Relaxed crystal structures

Pd8Cu2In (C2/m), relaxed in r2SCAN:
{"group": "C2/m", "cell": {"a": 13.853, "b": 3.933, "c": 6.227, "beta": 107.2}, "sites": [["Pd", "4i", 0.0976, 0, 0.4635], ["Pd", "4i", 0.1837, 0, 0.9156], ["Pd", "4i", 0.3567, 0, 0.8001], ["Pd", "4i", 0.4516, 0, 0.2733], ["Cu", "4i", 0.2726, 0, 0.3622], ["In", "2a", 0, 0, 0]]}
